Relaxed crystal structures

MgCdI4 (P-3m1), relaxed in r2SCAN+rVV10:
{"group": "P-3m1", "cell": {"a": 4.2, "c": 13.795}, "sites": [["Mg", "1a", 0, 0, 0], ["Cd", "1b", 0, 0, 0.5], ["I", "2d", "1/3", "2/3", 0.1198], ["I", "2d", "1/3", "2/3", 0.6261]]}

MgCdI4 (I-4), relaxed in r2SCAN+rVV10:
{"group": "I-4", "cell": {"a": 6.291, "c": 12.222}, "sites": [["Mg", "2a", 0, 0, 0], ["Cd", "2c", 0, 0.5, 0.25], ["I", "8g", 0.2694, 0.2446, 0.1228]]}

MgCdI4 (I-4), relaxed in r2SCAN:
{"group": "I-4", "cell": {"a": 6.514, "c": 12.235}, "sites": [["Mg", "2a", 0, 0, 0], ["Cd", "2c", 0, 0.5, 0.25], ["I", "8g", 0.2545, 0.2448, 0.1227]]}

Ag2Mg2CdTe4 (P-3m1), relaxed in r2SCAN+rVV10:
{"group": "P-3m1", "cell": {"a": 4.319, "c": 14.365}, "sites": [["Cd", "1a", 0, 0, 0], ["Mg", "2c", 0, 0, 0.238], ["Te", "2d", "1/3", "2/3", 0.1216], ["Te", "2d", "1/3", "2/3", 0.6513], ["Ag", "2d", "1/3", "2/3", 0.4521]]}

Cu2Mg2CdTe4 (P-3m1), relaxed in r2SCAN+rVV10:
{"group": "P-3m1", "cell": {"a": 4.206, "c": 14.056}, "sites": [["Cd", "1a", 0, 0, 0], ["Mg", "2c", 0, 0, 0.247], ["Te", "2d", "1/3", "2/3", 0.1273], ["Te", "2d", "1/3", "2/3", 0.6333], ["Cu", "2d", "1/3", "2/3", 0.4521]]}

Ag2Mg5Cd3I18 (P321), relaxed in r2SCAN+rVV10:
{"group": "P321", "cell": {"a": 12.639, "c": 6.864}, "sites": [["Ag", "1a", 0, 0, 0], ["Ag", "1b", 0, 0, 0.5], ["Mg", "2d", "1/3", "2/3", 0.0038], ["Mg", "3e", 0.3352, 0, 0], ["Cd", "3e", 0.6656, 0, 0], ["I", "6g", 0.1119, 0.23, 0.251], ["I", "6g", 0.4471, 0.2198, 0.2419], ["I", "6g", 0.1129, 0.5537, 0.2462]]}

Cu2Mg5Cd3I18 (P321), relaxed in r2SCAN+rVV10:
{"group": "P321", "cell": {"a": 12.537, "c": 6.766}, "sites": [["Cu", "1a", 0, 0, 0], ["Cu", "1b", 0, 0, 0.5], ["Mg", "2d", "1/3", "2/3", 0.0038], ["Mg", "3e", 0.3318, 0, 0], ["Cd", "3e", 0.6675, 0, 0], ["I", "6g", 0.1053, 0.2154, 0.2508], ["I", "6g", 0.4459, 0.2196, 0.2456], ["I", "6g", 0.1127, 0.5525, 0.2492]]}

Ag2Mg2CdSe4 (R-3m), relaxed in r2SCAN+rVV10:
{"group": "R-3m", "cell": {"a": 4.028, "c": 40.536}, "sites": [["Cd", "3a", 0, 0, 0], ["Se", "6c", 0, 0, 0.7071], ["Mg", "6c", 0, 0, 0.4114], ["Se", "6c", 0, 0, 0.1138], ["Ag", "6c", 0, 0, 0.8151]]}

Cu2Mg5Cd3I18 (P321), relaxed in r2SCAN+rVV10:
{"group": "P321", "cell": {"a": 12.597, "c": 6.896}, "sites": [["Cu", "2c", 0, 0, 0.1924], ["Mg", "2d", "1/3", "2/3", 0.0021], ["Mg", "3e", 0.3345, 0, 0], ["Cd", "3e", 0.6676, 0, 0], ["I", "6g", 0.1106, 0.2287, 0.2515], ["I", "6g", 0.447, 0.2198, 0.2426], ["I", "6g", 0.1131, 0.5538, 0.245]]}

Ag2Mg2CdTe4 (C2/m), relaxed in r2SCAN+rVV10:
{"group": "C2/m", "cell": {"a": 15.197, "b": 8.703, "c": 7.396, "beta": 89.34}, "sites": [["Mg", "2a", 0, 0, 0], ["Mg", "2b", 0, 0.5, 0], ["Mg", "4e", 0.25, 0.25, 0], ["Te", "4i", 0.1652, 0, 0.2112], ["Te", "4i", 0.6678, 0, 0.224], ["Te", "8j", 0.4154, 0.2487, 0.213], ["Cd", "4i", 0.1726, 0, 0.5895], ["Ag", "8j", 0.4173, 0.2401, 0.5896]]}

Ag2Mg5Cd3I12Br6 (P321), relaxed in r2SCAN+rVV10:
{"group": "P321", "cell": {"a": 12.345, "c": 6.661}, "sites": [["Ag", "1a", 0, 0, 0], ["Ag", "1b", 0, 0, 0.5], ["Mg", "2d", "1/3", "2/3", -0.006], ["Mg", "3e", 0.3202, 0, 0], ["Cd", "3e", 0.6681, 0, 0], ["Br", "6g", 0.1081, 0.2244, 0.237], ["I", "6g", 0.4389, 0.2184, 0.2569], ["I", "6g", 0.1137, 0.5499, 0.2474]]}

Ag2Mg7Cd4I18Br6 (P312), relaxed in r2SCAN+rVV10:
{"group": "P312", "cell": {"a": 14.311, "c": 6.707}, "sites": [["Ag", "1a", 0, 0, 0], ["Ag", "1b", 0, 0, 0.5], ["Mg", "3j", 0.1606, 0.8394, 0], ["Mg", "3j", 0.8402, 0.1598, 0], ["Mg", "1c", "1/3", "2/3", 0], ["Cd", "3j", 0.4997, 0.5003, 0], ["Cd", "1e", "2/3", "1/3", 0], ["Br", "6l", 0.1683, -0.0004, 0.232], ["I", "6l", 0.6779, -0.0002, 0.2536], ["I", "6l", 0.1687, 0.4967, 0.2487], ["I", "6l", 0.6717, 0.5073, 0.2517]]}

Ag2Mg5Cd3I18 (C2), relaxed in r2SCAN+rVV10:
{"group": "C2", "cell": {"a": 22.104, "b": 12.775, "c": 7.325, "beta": 70.11}, "sites": [["Ag", "4c", 0.9757, 0, 0.2143], ["Mg", "4c", 0.334, 0.0001, -0.0067], ["Mg", "2a", 0, 0.3384, 0], ["Mg", "4c", 0.1686, 0.8301, 0.0046], ["Cd", "2a", 0, 0.6647, 0], ["Cd", "4c", 0.3334, 0.6675, -0.0037], ["I", "4c", 0.0932, 0.9958, 0.2606], ["I", "4c", 0.9084, 0.8181, 0.2471], ["I", "4c", 0.9124, 0.1861, 0.2496], ["I", "4c", 0.0819, 0.3378, 0.2463], ["I", "4c", 0.086, 0.666, 0.2479], ["I", "4c", 0.7505, 0.9958, 0.2422], ["I", "4c", 0.2512, 0.8368, 0.2401], ["I", "4c", 0.7527, 0.6649, 0.2402], ["I", "4c", 0.9155, 0.4982, 0.2402]]}

Ag2Mg5Cd3I18 (P321), relaxed in r2SCAN+rVV10:
{"group": "P321", "cell": {"a": 12.759, "c": 6.876}, "sites": [["Ag", "2c", 0, 0, 0.2133], ["Mg", "2d", "1/3", "2/3", 0.0025], ["Mg", "3e", 0.3381, 0, 0], ["Cd", "3e", 0.6657, 0, 0], ["I", "6g", 0.1181, 0.2445, 0.2553], ["I", "6g", 0.4483, 0.2201, 0.2409], ["I", "6g", 0.1131, 0.555, 0.2445]]}

Ag2Mg5Cd3I18 (P1), relaxed in r2SCAN+rVV10:
{"group": "P1", "cell": {"a": 12.746, "b": 12.681, "c": 7.339, "alpha": 73.41, "beta": 89.96, "gamma": 120.17}, "sites": [["Ag", "1a", 0.961, 0.922, 0.35], ["Ag", "1a", 0.0205, 0.0397, 0.9426], ["Mg", "1a", 0.3396, 0.6777, 0.9853], ["Mg", "1a", 0.6724, 0.3435, -0.007], ["Mg", "1a", 0.3442, 0.0141, -0.0144], ["Mg", "1a", 1.0031, 0.345, -0.0141], ["Mg", "1a", 0.6649, 0.6714, 0.9918], ["Cd", "1a", 0.6734, 0.0148, -0.0167], ["Cd", "1a", 0.0072, 0.6734, 0.9923], ["Cd", "1a", 0.3413, 0.3437, -0.0171], ["I", "1a", 0.0935, 0.1931, 0.2421], ["I", "1a", 0.7304, 0.8279, 0.2433], ["I", "1a", 0.105, 0.8349, 0.2455], ["I", "1a", 0.4265, 0.1769, 0.2325], ["I", "1a", 0.759, 0.1846, 0.2336], ["I", "1a", 0.7523, 0.5117, 0.2327], ["I", "1a", 0.0933, 0.5095, 0.2297], ["I", "1a", 0.4214, 0.513, 0.2294], ["I", "1a", 0.4213, 0.8452, 0.226], ["I", "1a", 0.9158, 0.8386, 0.7622], ["I", "1a", 0.919, 0.1859, 0.7416], ["I", "1a", 0.2675, 0.1777, 0.7414], ["I", "1a", 0.26, 0.8448, 0.7466], ["I", "1a", 0.5855, 0.8366, 0.7453], ["I", "1a", 0.2513, 0.5095, 0.7458], ["I", "1a", 0.595, 0.5115, 0.747], ["I", "1a", 0.9183, 0.5067, 0.7471], ["I", "1a", 0.5883, 0.1808, 0.7451]]}
